Relaxed structures from a DFT study of a free-standing (010) film of 4 cation layers cut from polar orthorhombic (Pca21) HfO2; polar axis c, with 2 H2O taken up on each face per 26 Å² cell

They can include metastable forms, forms that only their symmetry keeps from distorting, and reference structures, such as a clean host or a free molecule. Many lattices were held, and may come from another functional. Learned potentials proposed many of the starting structures, and made any amorphous part.

A film (8 H, 8 Hf and 20 O atoms), relaxed in r2SCAN+rVV10:
36
Lattice="5.0381 0 0 0 5.2247 0 0 0 25.4" pbc="T T F"
H 4.808 3.63 7.003
H 2.29 4.208 7.003
O 3.942 3.254 7.246
O 1.423 4.583 7.247
H 4.135 0.444 7.27
H 1.613 2.174 7.272
O 4.277 0.631 8.202
O 1.758 1.983 8.203
Hf 1.171 0.144 9.06
Hf 3.69 2.469 9.06
O 4.99 3.846 9.981
O 2.471 3.992 9.981
O 2.445 1.266 10.428
O 4.965 1.347 10.428
Hf 1.222 2.779 11.358
Hf 3.741 5.059 11.358
O 3.104 3.269 12.296
O 0.584 4.569 12.297
O 3.104 0.657 13.103
O 0.584 1.956 13.103
Hf 1.222 0.167 14.042
Hf 3.741 2.447 14.042
O 2.445 3.878 14.971
O 4.964 3.96 14.971
O 4.99 1.233 15.419
O 2.471 1.38 15.419
Hf 1.171 2.756 16.34
Hf 3.69 5.082 16.339
O 4.277 3.243 17.198
O 1.758 4.595 17.197
H 4.134 3.056 18.13
H 1.612 4.788 18.128
O 3.942 0.642 18.153
O 1.423 1.971 18.153
H 4.808 1.018 18.397
H 2.29 1.596 18.397

A film (8 H, 8 Hf and 20 O atoms), relaxed in r2SCAN+rVV10:
36
Lattice="5.0381 0 0 0 5.2247 0 0 0 25.5" pbc="T T F"
H 4.81 3.63 7.005
H 2.291 4.21 7.004
O 3.944 3.254 7.248
O 1.425 4.586 7.248
H 4.135 0.442 7.274
H 1.615 2.175 7.274
O 4.278 0.631 8.206
O 1.759 1.985 8.206
Hf 1.173 0.145 9.062
Hf 3.692 2.471 9.063
O 4.992 3.846 9.983
O 2.473 3.994 9.983
O 2.448 1.268 10.431
O 4.967 1.348 10.431
Hf 1.224 2.78 11.361
Hf 3.743 5.061 11.361
O 3.104 3.271 12.3
O 0.585 4.569 12.3
O 3.105 0.659 13.105
O 0.586 1.957 13.104
Hf 1.225 0.167 14.044
Hf 3.744 2.45 14.044
O 2.452 3.887 14.977
O 4.971 3.954 14.978
O 4.992 1.232 15.418
O 2.473 1.384 15.418
Hf 1.165 2.755 16.343
Hf 3.684 5.086 16.342
O 4.25 3.241 17.188
O 1.731 4.6 17.188
H 4.073 3.042 18.112
H 1.554 4.8 18.111
O 4.012 0.63 18.16
O 1.493 1.987 18.16
H 3.219 1.085 18.495
H 0.699 1.531 18.496

A film (8 H, 8 Hf and 20 O atoms), relaxed in r2SCAN+rVV10:
36
Lattice="5.0381 0 0 0 5.2247 0 0 0 25.4" pbc="T T F"
H 4.8 3.63 6.998
H 2.281 4.208 6.998
O 3.934 3.254 7.241
O 1.415 4.583 7.241
H 4.126 0.442 7.264
H 1.606 2.172 7.265
O 4.269 0.63 8.197
O 1.75 1.983 8.197
Hf 1.164 0.144 9.055
Hf 3.683 2.469 9.055
O 4.983 3.844 9.978
O 2.464 3.993 9.978
O 2.438 1.268 10.422
O 4.957 1.345 10.422
Hf 1.213 2.778 11.354
Hf 3.732 5.06 11.354
O 3.084 3.278 12.304
O 0.565 4.559 12.304
O 3.086 0.667 13.088
O 0.567 1.946 13.087
Hf 1.22 0.164 14.041
Hf 3.739 2.449 14.041
O 4.987 3.878 14.99
O 2.468 3.959 14.99
O 4.996 1.263 15.413
O 2.477 1.351 15.413
Hf 1.212 2.751 16.353
Hf 3.731 5.087 16.353
O 3.129 3.26 17.23
O 0.609 4.578 17.23
O 3.471 0.658 18.159
O 0.952 1.955 18.159
H 3.262 3.091 18.167
H 0.744 4.75 18.166
H 2.602 1.027 18.402
H 0.082 1.587 18.402
